Relaxed structures from a DFT study of SiPh(OMe)3 adsorbed on bare RuO2(110)

They can include metastable forms and reference structures, such as a clean host or a free molecule. Learned potentials proposed many of the starting structures, and made any amorphous part.

A slab (C9H14O75Ru36Si, net moment 10.2 μB), relaxed in r2SCAN+rVV10 with the first 36 atoms held:
135
Lattice="11.253 0 0 -4.1649 10.4539 0 0 0 33" pbc="T T F"
O 0 0 5
O 8.683 1.742 5
O 6.114 3.484 5
O 3.544 5.227 5
O 0.975 6.969 5
O -1.594 8.711 5
O 2.367 0.725 6.229
Ru 4.341 0.871 6.229
Ru 9.967 0.871 6.229
O 6.316 1.017 6.229
O -0.202 2.467 6.229
Ru 1.772 2.613 6.229
Ru 7.398 2.613 6.229
O 3.747 2.759 6.229
O 8.481 4.21 6.229
Ru -0.797 4.356 6.229
Ru 4.829 4.356 6.229
O 1.177 4.501 6.229
O 5.911 5.952 6.229
Ru 2.26 6.098 6.229
Ru 7.886 6.098 6.229
O -1.392 6.244 6.229
O 3.342 7.694 6.229
Ru -0.31 7.84 6.229
Ru 5.316 7.84 6.229
O 7.29 7.986 6.229
O 0.773 9.436 6.229
Ru -2.879 9.582 6.229
Ru 2.747 9.582 6.229
O 4.721 9.728 6.229
O 0 0 7.457
O 8.683 1.742 7.457
O 6.114 3.484 7.457
O 3.544 5.227 7.457
O 0.975 6.969 7.457
O -1.594 8.711 7.457
O 4.347 0.87 8.108
O 1.775 2.614 8.101
O -0.797 4.359 8.099
O 7.889 6.1 8.099
O 5.316 7.843 8.101
O 2.744 9.587 8.108
Ru 5.627 0.001 9.346
Ru 3.066 1.739 9.331
Ru 0.488 3.486 9.319
Ru -2.081 5.229 9.326
Ru 6.603 6.971 9.319
Ru 4.025 8.719 9.331
Ru 0.001 0.003 9.412
O 1.976 0.147 9.374
O 6.71 1.598 9.389
Ru 8.686 1.745 9.415
O -0.593 1.891 9.372
O 4.142 3.34 9.38
Ru 6.116 3.488 9.415
O 8.09 3.633 9.379
O 1.572 5.081 9.377
Ru 3.546 5.229 9.412
O 5.52 5.375 9.372
O -0.998 6.825 9.384
Ru 0.977 6.97 9.415
O 2.95 7.117 9.374
O 7.683 8.568 9.377
Ru -1.595 8.714 9.415
O 0.38 8.858 9.383
O 5.114 10.311 9.38
O 4.331 0.874 10.591
O 1.773 2.612 10.552
O -0.797 4.356 10.566
O 7.886 6.098 10.566
O 5.315 7.841 10.552
O 2.754 9.575 10.591
O 0.005 0.011 11.339
O 8.702 1.756 11.342
O 6.12 3.507 11.342
O 3.553 5.236 11.339
O 0.984 6.965 11.339
O -1.603 8.719 11.339
Ru 1.774 2.621 12.399
Ru -0.795 4.361 12.418
Ru 7.89 6.103 12.418
Ru 5.322 7.846 12.4
Ru 4.353 0.874 12.471
O 6.315 1.016 12.525
Ru 2.744 9.594 12.471
O 2.375 0.755 12.615
O -0.183 2.492 12.63
Ru 7.399 2.614 12.637
O 3.732 2.756 12.58
O 8.496 4.232 12.633
O 1.17 4.487 12.614
O 5.927 5.979 12.63
O -1.401 6.231 12.608
O 3.366 7.712 12.613
Ru -0.308 7.844 12.632
O 7.28 7.974 12.614
O 0.78 9.45 12.573
O 4.722 9.714 12.582
Ru 9.977 0.872 12.657
Ru 4.827 4.364 12.657
Ru 2.27 6.102 12.66
Ru -2.881 9.595 12.66
O 11.25 0.001 13.8
O 8.685 1.726 13.773
O 6.099 3.481 13.772
O 3.546 5.225 13.799
O 0.986 6.965 13.758
O -1.604 8.72 13.758
O 4.517 0.8 14.649
O 2.606 9.71 14.65
H 2.625 1.509 15.088
H 3.935 2.74 15.086
H 3.937 8.19 15.092
H 4.625 9.851 15.091
C 3.657 1.726 15.368
C 3.774 9.233 15.371
Si 1.307 10.232 15.581
H 6.344 2.59 16.032
H 7.801 1.59 16.067
H 1.993 7.441 16.331
C 0.342 8.836 16.286
H -1.541 9.898 16.319
H 3.785 1.589 16.441
H 3.599 9.305 16.445
C 6.883 1.833 16.607
C 0.949 7.606 16.566
C -1.024 8.978 16.56
O 6.075 0.66 16.797
C 0.219 6.557 17.107
C -1.756 7.931 17.101
H 0.705 5.609 17.303
H -2.815 8.058 17.292
C -1.135 6.719 17.376
H 7.125 2.22 17.595
H -1.708 5.897 17.792

A slab (C9H14O75Ru36Si, net moment 10.1 μB), relaxed in r2SCAN+rVV10 with the first 36 atoms held:
135
Lattice="11.253 0 0 -4.1649 10.4539 0 0 0 33" pbc="T T F"
O 0 0 5
O 8.683 1.742 5
O 6.114 3.484 5
O 3.544 5.227 5
O 0.975 6.969 5
O -1.594 8.711 5
O 2.367 0.725 6.229
Ru 4.341 0.871 6.229
Ru 9.967 0.871 6.229
O 6.316 1.017 6.229
O -0.202 2.467 6.229
Ru 1.772 2.613 6.229
Ru 7.398 2.613 6.229
O 3.747 2.759 6.229
O 8.481 4.21 6.229
Ru -0.797 4.356 6.229
Ru 4.829 4.356 6.229
O 1.177 4.501 6.229
O 5.911 5.952 6.229
Ru 2.26 6.098 6.229
Ru 7.886 6.098 6.229
O -1.392 6.244 6.229
O 3.342 7.694 6.229
Ru -0.31 7.84 6.229
Ru 5.316 7.84 6.229
O 7.29 7.986 6.229
O 0.773 9.436 6.229
Ru -2.879 9.582 6.229
Ru 2.747 9.582 6.229
O 4.721 9.728 6.229
O 0 0 7.457
O 8.683 1.742 7.457
O 6.114 3.484 7.457
O 3.544 5.227 7.457
O 0.975 6.969 7.457
O -1.594 8.711 7.457
O 4.338 0.874 8.11
O 1.778 2.61 8.11
O -0.794 4.354 8.101
O 7.885 6.099 8.099
O 5.317 7.84 8.099
O 2.744 9.585 8.102
Ru 5.619 0.006 9.334
Ru 0.496 3.479 9.332
Ru -2.082 5.227 9.318
Ru 6.601 6.97 9.326
Ru 4.031 8.712 9.319
Ru 11.251 0.001 9.414
O 1.974 0.145 9.388
O 6.709 1.597 9.379
Ru 3.057 1.742 9.351
Ru 8.684 1.743 9.412
O -0.594 1.888 9.375
O 4.14 3.339 9.389
Ru 6.116 3.485 9.415
O 8.09 3.631 9.373
O 1.571 5.081 9.377
Ru 3.544 5.229 9.414
O 5.519 5.373 9.381
O -0.999 6.822 9.373
Ru 0.975 6.97 9.41
O 2.949 7.117 9.373
O 7.683 8.566 9.382
Ru -1.594 8.71 9.414
O 0.379 8.858 9.376
O 5.112 10.308 9.374
O 4.352 0.864 10.599
O 1.762 2.618 10.595
O -0.796 4.354 10.553
O 7.886 6.098 10.564
O 5.315 7.841 10.565
O 2.745 9.584 10.556
O 11.235 0.003 11.339
O 8.685 1.743 11.34
O 6.133 3.487 11.341
O 3.542 5.245 11.339
O 0.976 6.973 11.336
O -1.588 8.698 11.337
Ru -0.798 4.358 12.4
Ru 7.886 6.099 12.415
Ru 5.316 7.843 12.416
Ru 2.747 9.584 12.403
O 2.37 0.734 12.544
Ru 4.332 0.879 12.482
Ru 1.782 2.612 12.478
O 3.744 2.756 12.539
O 6.312 0.996 12.606
O -0.197 2.492 12.607
O 8.497 4.229 12.624
Ru 4.828 4.354 12.621
O 1.158 4.493 12.592
O 5.924 5.971 12.62
O -1.402 6.224 12.617
O 3.353 7.718 12.624
O 7.28 7.971 12.613
O 0.791 9.451 12.606
Ru -2.879 9.588 12.617
O 4.706 9.713 12.624
Ru 9.965 0.879 12.667
Ru 7.407 2.606 12.663
Ru 2.251 6.103 12.658
Ru -0.3 7.838 12.658
O -0.003 0.015 13.763
O 8.684 1.743 13.806
O 6.121 3.467 13.763
O 3.525 5.229 13.758
O 0.974 6.968 13.801
O -1.581 8.706 13.755
O 4.157 0.996 14.677
O 1.956 2.543 14.663
H 6.16 0.734 15.141
H -0.045 2.809 15.128
H 0.959 4.309 15.083
H 0.987 9.69 15.121
C 5.201 0.288 15.404
C 0.913 3.262 15.381
H -2.443 9.638 15.466
Si 3.091 1.826 15.674
H 5.46 3.94 15.837
H 3.957 4.871 15.965
C 4.573 4.112 16.445
H 5.034 0.382 16.478
H 1.078 3.18 16.456
C -2.485 9.954 16.499
O 3.835 2.901 16.599
C 2.279 0.702 16.892
H 7.675 8.213 17.101
H 4.861 4.438 17.445
C -3.122 9.14 17.427
C 2.225 1.061 18.248
H 2.692 1.983 18.574
C -3.172 9.514 18.765
C 1.587 0.248 19.174
H 7.583 8.879 19.488
H 1.554 0.541 20.217

A slab (C9H14O75Ru36Si, net moment 9.5 μB), relaxed in r2SCAN+rVV10 with the first 36 atoms held:
135
Lattice="11.253 0 0 -4.1649 10.4539 0 0 0 33" pbc="T T F"
O 0 0 5
O 8.683 1.742 5
O 6.114 3.484 5
O 3.544 5.227 5
O 0.975 6.969 5
O -1.594 8.711 5
O 2.367 0.725 6.229
Ru 4.341 0.871 6.229
Ru 9.967 0.871 6.229
O 6.316 1.017 6.229
O -0.202 2.467 6.229
Ru 1.772 2.613 6.229
Ru 7.398 2.613 6.229
O 3.747 2.759 6.229
O 8.481 4.21 6.229
Ru -0.797 4.356 6.229
Ru 4.829 4.356 6.229
O 1.177 4.501 6.229
O 5.911 5.952 6.229
Ru 2.26 6.098 6.229
Ru 7.886 6.098 6.229
O -1.392 6.244 6.229
O 3.342 7.694 6.229
Ru -0.31 7.84 6.229
Ru 5.316 7.84 6.229
O 7.29 7.986 6.229
O 0.773 9.436 6.229
Ru -2.879 9.582 6.229
Ru 2.747 9.582 6.229
O 4.721 9.728 6.229
O 0 0 7.457
O 8.683 1.742 7.457
O 6.114 3.484 7.457
O 3.544 5.227 7.457
O 0.975 6.969 7.457
O -1.594 8.711 7.457
O 4.333 0.87 8.112
O 1.775 2.606 8.111
O -0.798 4.355 8.107
O 7.888 6.098 8.103
O 5.318 7.837 8.102
O 2.737 9.58 8.101
Ru 5.62 0.001 9.336
Ru 0.494 3.481 9.332
Ru 9.155 5.237 9.341
Ru 6.618 6.957 9.338
Ru 4.029 8.71 9.318
O 1.969 0.145 9.395
O 6.706 1.593 9.368
Ru 3.051 1.738 9.356
Ru 8.679 1.743 9.405
O -0.598 1.888 9.379
O 4.137 3.332 9.376
Ru 6.112 3.48 9.407
O 8.085 3.632 9.374
O 1.572 5.079 9.375
Ru 3.547 5.222 9.405
O 5.523 5.368 9.375
O -1.002 6.823 9.38
Ru 0.973 6.968 9.405
O 2.949 7.112 9.378
O 7.682 8.563 9.382
Ru -1.597 8.71 9.424
O 0.378 8.856 9.387
O 5.107 10.308 9.367
Ru 7.082 10.452 9.405
O 5.318 7.842 10.55
O 4.352 0.872 10.597
O 1.766 2.623 10.604
O -0.794 4.352 10.552
O 7.888 6.098 10.611
O 2.744 9.584 10.566
O 11.203 0.004 11.334
O 8.661 1.742 11.33
O 6.109 3.464 11.329
O 3.556 5.21 11.322
O 0.985 6.951 11.338
O -1.597 8.698 11.341
Ru -0.794 4.353 12.398
Ru 5.313 7.836 12.394
Ru 2.733 9.577 12.418
O 2.35 0.707 12.477
Ru 4.319 0.864 12.472
Ru 1.773 2.596 12.491
O -0.205 2.487 12.637
O 3.735 2.734 12.621
O 8.506 4.212 12.578
Ru 4.838 4.356 12.632
O 1.165 4.476 12.62
O 5.912 5.975 12.572
Ru 7.893 6.095 12.571
O -1.376 6.231 12.56
O 3.354 7.707 12.595
Ru -0.278 7.81 12.582
O 7.269 7.99 12.583
O 0.768 9.435 12.597
Ru -2.93 9.597 12.557
O 4.687 9.706 12.617
Ru 9.926 0.884 12.671
O 6.289 0.988 12.65
Ru 7.394 2.611 12.654
Ru 2.278 6.077 12.656
O 11.175 0.003 13.744
O 1.024 6.929 13.748
O 8.659 1.747 13.81
O 6.14 3.505 13.765
O 3.576 5.253 13.767
O -1.58 8.751 13.894
O 7.908 6.101 14.478
H 1.045 1.2 14.915
H -1.395 5.533 14.896
C 2.009 1.651 15.13
C 3.159 0.822 15.237
H 8.596 4.294 15.201
C 8.818 5.37 15.238
Si -1.183 9.415 15.346
C 2.078 3.009 15.405
H 1.178 3.616 15.371
H 7.346 8.198 15.453
C 4.365 1.436 15.585
H 5.258 0.831 15.7
C 3.286 3.579 15.834
C 4.423 2.802 15.899
O 0.262 8.901 15.864
H 0.787 6.915 16.038
H 3.322 4.625 16.105
H 5.364 3.24 16.203
H 8.76 5.711 16.278
C 7.569 8.79 16.343
H 7.031 9.739 16.295
O -2.284 9.015 16.464
C 0.523 7.762 16.675
H 7.247 8.239 17.228
H -0.346 7.513 17.29
H 1.364 7.998 17.328

A slab (C9H14O75Ru36Si, net moment 9.6 μB), relaxed in r2SCAN+rVV10 with the first 36 atoms held:
135
Lattice="11.253 0 0 -4.1649 10.4539 0 0 0 33" pbc="T T F"
O 0 0 5
O 8.683 1.742 5
O 6.114 3.484 5
O 3.544 5.227 5
O 0.975 6.969 5
O -1.594 8.711 5
O 2.367 0.725 6.229
Ru 4.341 0.871 6.229
Ru 9.967 0.871 6.229
O 6.316 1.017 6.229
O -0.202 2.467 6.229
Ru 1.772 2.613 6.229
Ru 7.398 2.613 6.229
O 3.747 2.759 6.229
O 8.481 4.21 6.229
Ru -0.797 4.356 6.229
Ru 4.829 4.356 6.229
O 1.177 4.501 6.229
O 5.911 5.952 6.229
Ru 2.26 6.098 6.229
Ru 7.886 6.098 6.229
O -1.392 6.244 6.229
O 3.342 7.694 6.229
Ru -0.31 7.84 6.229
Ru 5.316 7.84 6.229
O 7.29 7.986 6.229
O 0.773 9.436 6.229
Ru -2.879 9.582 6.229
Ru 2.747 9.582 6.229
O 4.721 9.728 6.229
O 0 0 7.457
O 8.683 1.742 7.457
O 6.114 3.484 7.457
O 3.544 5.227 7.457
O 0.975 6.969 7.457
O -1.594 8.711 7.457
O 4.33 0.87 8.107
O 1.769 2.611 8.11
O -0.798 4.357 8.108
O 7.889 6.097 8.105
O 5.327 7.832 8.101
O 2.739 9.577 8.099
Ru 5.615 0.004 9.326
Ru 3.052 1.74 9.349
Ru 0.49 3.482 9.336
Ru 9.155 5.237 9.343
Ru 6.623 6.955 9.346
Ru 4.034 8.705 9.308
O 1.972 0.145 9.392
O 6.703 1.595 9.362
Ru 8.677 1.744 9.401
O -0.599 1.888 9.378
O 4.137 3.335 9.37
Ru 6.111 3.482 9.406
O 8.083 3.634 9.372
O 1.572 5.078 9.381
Ru 3.546 5.223 9.409
O 5.522 5.37 9.376
O -1.003 6.822 9.386
Ru 0.971 6.967 9.412
O 2.948 7.11 9.382
O 7.685 8.562 9.385
Ru -1.595 8.709 9.429
O 0.379 8.856 9.387
O 5.109 10.308 9.362
Ru 7.084 10.452 9.398
O 2.756 9.578 10.535
O 4.345 0.886 10.582
O 1.77 2.616 10.602
O -0.8 4.359 10.56
O 7.887 6.093 10.626
O 5.318 7.837 10.551
O 11.21 0.002 11.322
O 8.659 1.758 11.322
O 6.109 3.477 11.331
O 3.553 5.2 11.335
O -1.594 8.699 11.35
O 0.974 6.933 11.358
Ru -0.806 4.354 12.406
Ru 5.325 7.825 12.398
Ru 2.756 9.557 12.381
O 2.362 0.715 12.529
Ru 4.353 0.829 12.463
Ru 1.762 2.595 12.486
O 0.801 9.398 12.485
Ru 9.919 0.888 12.65
O 6.312 0.972 12.561
O -0.218 2.485 12.594
Ru 7.389 2.608 12.648
O 3.741 2.704 12.603
O 8.5 4.209 12.615
O 1.154 4.477 12.609
O 5.911 5.958 12.604
Ru 7.888 6.097 12.593
O -1.376 6.235 12.63
O 3.372 7.687 12.608
Ru -0.273 7.813 12.597
O 7.284 7.988 12.568
Ru -2.933 9.608 12.553
O 4.699 9.699 12.598
Ru 4.823 4.327 12.65
Ru 2.278 6.065 12.677
O 6.999 10.449 13.707
O 8.637 1.723 13.8
O 6.098 3.449 13.787
O 3.547 5.18 13.806
O 1.047 6.952 13.776
O -1.552 8.918 13.955
O 7.904 6.15 14.506
O 4.385 0.405 14.623
H 3.148 2.476 14.858
H 6.516 7.651 14.868
H 2.015 9.813 14.857
H 6.249 1.137 15.098
Si -1.134 9.968 15.138
C 2.154 2.223 15.208
H 1.525 4.274 15.197
H 5.973 5.981 15.221
C 6.836 6.657 15.243
C 5.66 0.24 15.268
C 1.243 3.255 15.436
C 1.847 0.888 15.556
H -1.193 7.187 15.876
C -0.001 2.972 15.997
C 0.623 0.646 16.178
H -0.725 3.765 16.151
H 0.517 7.501 16.231
H 5.501 0.068 16.331
H 7.158 6.792 16.282
C -0.296 1.674 16.387
C -0.508 7.727 16.534
O -0.747 9.139 16.47
H -3.807 10.09 16.473
H 9.997 1.452 16.837
H -0.664 7.418 17.566

The free adsorbate (C9H14O3Si), relaxed in r2SCAN+rVV10:
27
C9H14O3Si
Si 0.427 0.754 -0.484
C -0.233 -1.317 1.37
C -0.954 -2.424 1.801
C -1.987 -2.928 1.02
C -2.298 -2.325 -0.194
C -1.572 -1.222 -0.624
C -0.528 -0.698 0.149
H 0.567 -0.922 1.986
H -0.713 -2.892 2.748
H -2.552 -3.79 1.357
H -3.104 -2.715 -0.803
H -1.821 -0.758 -1.573
C -1.558 2.524 -0.332
O -0.541 1.907 -1.108
H -2.339 1.806 -0.063
H -1.152 2.958 0.588
H -2.001 3.319 -0.931
C 2.186 2.396 0.674
O 1.294 1.295 0.792
H 2.676 2.539 1.637
H 1.648 3.311 0.41
H 2.947 2.21 -0.089
C 2.36 -0.648 -1.655
O 1.39 0.384 -1.747
H 3.061 -0.467 -0.834
H 1.886 -1.623 -1.501
H 2.915 -0.672 -2.592

A slab (C9H14O75Ru36Si, net moment 5.6 μB), relaxed in rev-vdW-DF2 with the first 36 atoms held:
135
Lattice="11.316 0 0 -4.1882 10.5124 0 0 0 33.1848" pbc="T T F"
O 0 0 5.028
O 8.732 1.752 5.028
O 6.148 3.503 5.028
O 3.564 5.256 5.028
O 0.981 7.008 5.028
O -1.603 8.76 5.028
O 2.38 0.729 6.264
Ru 4.365 0.876 6.264
Ru 10.023 0.876 6.264
O 6.351 1.023 6.264
O -0.203 2.481 6.264
Ru 1.782 2.628 6.264
Ru 7.439 2.628 6.264
O 3.768 2.775 6.264
O 8.528 4.234 6.264
Ru -0.802 4.38 6.264
Ru 4.856 4.38 6.264
O 1.184 4.526 6.264
O 5.944 5.985 6.264
Ru 2.273 6.132 6.264
Ru 7.93 6.132 6.264
O -1.4 6.279 6.264
O 3.361 7.737 6.264
Ru -0.312 7.884 6.264
Ru 5.346 7.884 6.264
O 7.331 8.031 6.264
O 0.777 9.489 6.264
Ru -2.895 9.636 6.264
Ru 2.762 9.636 6.264
O 4.747 9.783 6.264
O 0 0 7.499
O 8.732 1.752 7.499
O 6.148 3.503 7.499
O 3.564 5.256 7.499
O 0.981 7.008 7.499
O -1.603 8.76 7.499
O 4.371 0.875 8.165
O 1.785 2.629 8.158
O -0.802 4.383 8.156
O 7.933 6.133 8.156
O 5.346 7.887 8.158
O 2.76 9.641 8.165
Ru 5.658 0 9.389
O 1.982 0.14 9.424
O 6.752 1.614 9.438
Ru 3.083 1.749 9.377
O -0.603 1.893 9.425
O 4.17 3.366 9.431
Ru 0.49 3.505 9.368
O 8.13 3.645 9.429
O 1.584 5.118 9.428
Ru -2.093 5.258 9.374
O 5.546 5.397 9.425
O -0.999 6.871 9.433
Ru 6.639 7.009 9.368
O 2.961 7.15 9.425
O 7.732 8.622 9.427
Ru 4.048 8.767 9.377
O 0.377 8.9 9.431
O 5.148 10.376 9.431
Ru 0.002 0.001 9.454
Ru 8.734 1.754 9.457
Ru 6.149 3.507 9.457
Ru 3.565 5.258 9.454
Ru 0.982 7.009 9.455
Ru -1.604 8.762 9.455
O 4.357 0.878 10.624
O 1.783 2.627 10.588
O -0.801 4.381 10.6
O 7.931 6.133 10.601
O 5.345 7.886 10.588
O 2.768 9.629 10.624
O 0.009 0.007 11.387
O 8.745 1.765 11.392
O 6.155 3.521 11.391
O 3.567 5.268 11.387
O 0.985 7.01 11.386
O -1.605 8.766 11.386
Ru 4.38 0.881 12.523
Ru 1.789 2.637 12.461
Ru -0.797 4.386 12.477
Ru 7.934 6.14 12.477
Ru 5.351 7.894 12.461
Ru 2.76 9.651 12.524
O 2.396 0.765 12.634
O 6.349 1.019 12.556
O -0.18 2.51 12.632
O 3.757 2.767 12.6
O 8.548 4.262 12.635
O 1.176 4.508 12.623
O 5.962 6.019 12.631
O -1.413 6.261 12.622
O 3.387 7.765 12.632
O 7.317 8.018 12.623
O 0.789 9.51 12.601
O 4.743 9.77 12.603
Ru 10.034 0.88 12.692
Ru 7.442 2.632 12.68
Ru 4.856 4.392 12.691
Ru 2.288 6.136 12.698
Ru -0.309 7.888 12.673
Ru -2.899 9.653 12.698
O 0 0.002 13.832
O 8.733 1.747 13.799
O 6.143 3.504 13.798
O 3.566 5.257 13.832
O 0.984 7.005 13.774
O -1.609 8.762 13.772
O 4.549 0.818 14.716
O 2.624 9.771 14.718
H 3.964 2.775 15.135
H 4.66 9.893 15.143
H 2.645 1.535 15.156
H 3.949 8.228 15.161
C 3.688 1.755 15.43
C 3.797 9.283 15.436
Si 1.315 10.295 15.658
H 6.386 2.614 16.141
H 7.85 1.601 16.156
C 0.334 8.888 16.341
H 1.99 7.478 16.385
H -1.556 9.965 16.369
H 3.819 1.631 16.514
H 3.633 9.364 16.519
C 0.934 7.643 16.601
C -1.042 9.029 16.593
C 6.927 1.841 16.707
O 6.111 0.664 16.889
C 0.185 6.579 17.1
C -1.791 7.966 17.093
H 0.668 5.617 17.281
C -1.179 6.739 17.346
H -2.861 8.094 17.267
H 7.177 2.218 17.707
H -1.767 5.902 17.728

A slab (C9H14O75Ru36Si, net moment 7.9 μB), relaxed in vdW-DF2 with the first 36 atoms held:
135
Lattice="11.6063 0 0 -4.2956 10.7821 0 0 0 34.0362" pbc="T T F"
O 0 0 5.157
O 8.956 1.797 5.157
O 6.306 3.593 5.157
O 3.655 5.391 5.157
O 1.006 7.188 5.157
O -1.644 8.985 5.157
O 2.441 0.748 6.425
Ru 4.477 0.898 6.425
Ru 10.28 0.898 6.425
O 6.514 1.049 6.425
O -0.208 2.545 6.425
Ru 1.828 2.695 6.425
Ru 7.63 2.695 6.425
O 3.865 2.846 6.425
O 8.747 4.342 6.425
Ru -0.822 4.493 6.425
Ru 4.981 4.493 6.425
O 1.214 4.642 6.425
O 6.097 6.139 6.425
Ru 2.331 6.29 6.425
Ru 8.134 6.29 6.425
O -1.436 6.44 6.425
O 3.447 7.936 6.425
Ru -0.32 8.086 6.425
Ru 5.483 8.086 6.425
O 7.519 8.237 6.425
O 0.797 9.732 6.425
Ru -2.969 9.883 6.425
Ru 2.833 9.883 6.425
O 4.869 10.034 6.425
O 0 0 7.691
O 8.956 1.797 7.691
O 6.306 3.593 7.691
O 3.655 5.391 7.691
O 1.006 7.188 7.691
O -1.644 8.985 7.691
O 4.483 0.897 8.377
O 1.831 2.695 8.368
O -0.823 4.495 8.366
O 8.136 6.29 8.366
O 5.482 8.089 8.368
O 2.83 9.888 8.378
Ru 5.803 0 9.639
Ru 3.162 1.792 9.625
Ru 0.503 3.595 9.613
Ru -2.147 5.392 9.62
Ru 6.81 7.188 9.613
Ru 4.151 8.992 9.625
Ru 0.001 0.001 9.697
O 2.035 0.147 9.668
O 6.924 1.652 9.683
Ru 8.958 1.798 9.7
O -0.615 1.945 9.667
O 4.274 3.448 9.673
Ru 6.307 3.596 9.7
O 8.34 3.74 9.673
O 1.623 5.245 9.669
Ru 3.657 5.392 9.697
O 5.69 5.539 9.667
O -1.027 7.044 9.676
Ru 1.007 7.188 9.698
O 3.039 7.336 9.668
O 7.927 8.84 9.669
Ru -1.646 8.986 9.698
O 0.389 9.131 9.676
O 5.277 10.638 9.673
O 4.467 0.901 10.912
O 1.829 2.694 10.873
O -0.822 4.492 10.884
O 8.133 6.29 10.884
O 5.482 8.087 10.873
O 2.84 9.875 10.912
O 0.006 0.007 11.677
O 8.972 1.806 11.68
O 6.309 3.612 11.68
O 3.66 5.399 11.677
O 1.013 7.185 11.674
O -1.651 8.991 11.674
Ru 1.832 2.701 12.786
Ru -0.819 4.497 12.804
Ru 8.136 6.294 12.804
Ru 5.487 8.093 12.786
Ru 4.492 0.899 12.856
O 6.512 1.045 12.893
O 0.806 9.748 12.931
Ru 2.827 9.897 12.856
O 2.454 0.784 12.981
Ru 10.291 0.899 13.035
O -0.183 2.573 12.98
Ru 7.632 2.697 13.002
O 3.846 2.835 12.952
O 8.764 4.367 12.973
Ru 4.978 4.503 13.034
O 1.205 4.618 12.971
O 6.114 6.174 12.98
Ru 2.343 6.291 13.039
O -1.449 6.422 12.959
O 3.476 7.961 12.98
Ru -0.319 8.088 12.995
O 7.5 8.219 12.971
Ru -2.974 9.896 13.038
O 4.865 10.013 12.954
O 6.293 3.598 14.15
O 1.015 7.179 14.131
O -1.658 8.991 14.13
O -0.001 0.001 14.197
O 8.964 1.786 14.15
O 3.657 5.39 14.197
O 4.685 0.822 15.136
O 2.675 10.037 15.137
H 2.773 1.552 15.573
H 4.079 2.786 15.55
H 4.032 8.506 15.576
H 4.725 10.163 15.555
C 3.801 1.781 15.855
C 3.882 9.547 15.858
Si 1.367 10.581 16.088
H 8.016 1.66 16.579
H 6.556 2.666 16.587
H 2.041 7.755 16.827
C 0.387 9.162 16.784
H -1.512 10.217 16.822
H 3.93 1.663 16.929
H 3.725 9.627 16.932
C 0.992 7.914 17.041
C -0.995 9.292 17.039
C 7.107 1.9 17.134
O 6.28 0.699 17.315
C 0.248 6.841 17.539
C -1.74 8.22 17.537
H 0.733 5.889 17.715
H -2.802 8.341 17.71
C -1.12 6.992 17.788
H 7.358 2.256 18.131
H -1.699 6.158 18.164

A slab (C9H14O75Ru36Si, net moment 3 μB), relaxed in rev-vdW-DF2 with the first 36 atoms held:
135
Lattice="11.316 0 0 -4.1882 10.5124 0 0 0 33.1848" pbc="T T F"
O 0 0 5.028
O 8.732 1.752 5.028
O 6.148 3.503 5.028
O 3.564 5.256 5.028
O 0.981 7.008 5.028
O -1.603 8.76 5.028
O 2.38 0.729 6.264
Ru 4.365 0.876 6.264
Ru 10.023 0.876 6.264
O 6.351 1.023 6.264
O -0.203 2.481 6.264
Ru 1.782 2.628 6.264
Ru 7.439 2.628 6.264
O 3.768 2.775 6.264
O 8.528 4.234 6.264
Ru -0.802 4.38 6.264
Ru 4.856 4.38 6.264
O 1.184 4.526 6.264
O 5.944 5.985 6.264
Ru 2.273 6.132 6.264
Ru 7.93 6.132 6.264
O -1.4 6.279 6.264
O 3.361 7.737 6.264
Ru -0.312 7.884 6.264
Ru 5.346 7.884 6.264
O 7.331 8.031 6.264
O 0.777 9.489 6.264
Ru -2.895 9.636 6.264
Ru 2.762 9.636 6.264
O 4.747 9.783 6.264
O 0 0 7.499
O 8.732 1.752 7.499
O 6.148 3.503 7.499
O 3.564 5.256 7.499
O 0.981 7.008 7.499
O -1.603 8.76 7.499
O 4.353 0.875 8.164
O 1.78 2.625 8.168
O -0.8 4.375 8.166
O 7.931 6.13 8.165
O 5.351 7.872 8.159
O 2.754 9.63 8.155
Ru 5.647 0.003 9.371
O 1.978 0.137 9.439
O 6.746 1.61 9.415
Ru 3.068 1.75 9.395
Ru 8.727 1.749 9.433
O -0.603 1.888 9.424
O 4.166 3.359 9.428
Ru 0.493 3.5 9.384
O 8.124 3.645 9.427
O 1.582 5.113 9.43
Ru 3.565 5.25 9.448
Ru 9.207 5.262 9.39
O 5.548 5.389 9.433
O -1.009 6.867 9.432
Ru 6.654 6.992 9.393
O 2.955 7.142 9.434
O 7.732 8.614 9.432
Ru 4.055 8.751 9.357
O 0.372 8.899 9.437
O 5.144 10.366 9.406
Ru 7.124 10.507 9.447
Ru 6.146 3.5 9.46
Ru 0.972 7.005 9.46
Ru -1.607 8.757 9.457
O 4.369 0.891 10.616
O 1.778 2.624 10.639
O -0.807 4.388 10.593
O 5.351 7.88 10.586
O 2.768 9.628 10.571
O 7.932 6.128 10.668
O 8.719 1.752 11.354
O 6.143 3.496 11.394
O 3.568 5.232 11.379
O 0.967 6.976 11.412
O -1.609 8.75 11.399
O 7.088 10.507 11.377
Ru 2.764 9.614 12.442
Ru 4.383 0.839 12.517
Ru -0.803 4.382 12.463
Ru 5.354 7.87 12.459
O 0.802 9.468 12.528
O 2.388 0.726 12.572
O 6.359 0.977 12.577
O -0.214 2.506 12.625
Ru 1.774 2.61 12.555
O 3.755 2.722 12.629
O 8.561 4.233 12.613
O 1.166 4.498 12.629
O 5.941 5.999 12.621
Ru 7.931 6.127 12.631
O -1.397 6.26 12.646
O 3.388 7.739 12.606
O 7.319 8.014 12.616
Ru -2.937 9.661 12.619
O 4.719 9.746 12.612
Ru 9.954 0.909 12.688
Ru 7.472 2.603 12.677
Ru 4.838 4.359 12.682
Ru 2.302 6.098 12.696
Ru -0.287 7.87 12.662
O 6.145 3.464 13.734
O 7.06 10.496 13.69
O 1.022 7.015 13.764
O 8.699 1.708 13.912
O 3.554 5.223 13.866
O -1.565 8.968 14.055
O 7.965 6.113 14.557
O 4.424 0.435 14.692
H 3.186 2.519 14.932
H 2.077 9.951 14.903
H 6.666 7.694 14.968
H 6.276 1.221 15.18
C 2.172 2.262 15.243
H 1.548 4.325 15.229
Si -1.131 10.055 15.214
C 5.708 0.298 15.336
H 6.009 6.041 15.252
C 6.922 6.665 15.312
C 1.251 3.299 15.453
C 1.854 0.922 15.59
C -0.012 3.014 15.982
H -0.746 3.812 16.119
H -1.172 7.264 16.06
C 0.608 0.678 16.177
H 0.56 7.63 16.303
H 5.554 0.098 16.404
C -0.321 1.71 16.36
H 7.241 6.731 16.367
H -3.854 10.175 16.472
O -0.738 9.254 16.578
C -0.457 7.845 16.663
H 10.013 1.485 16.779
H -0.543 7.559 17.72
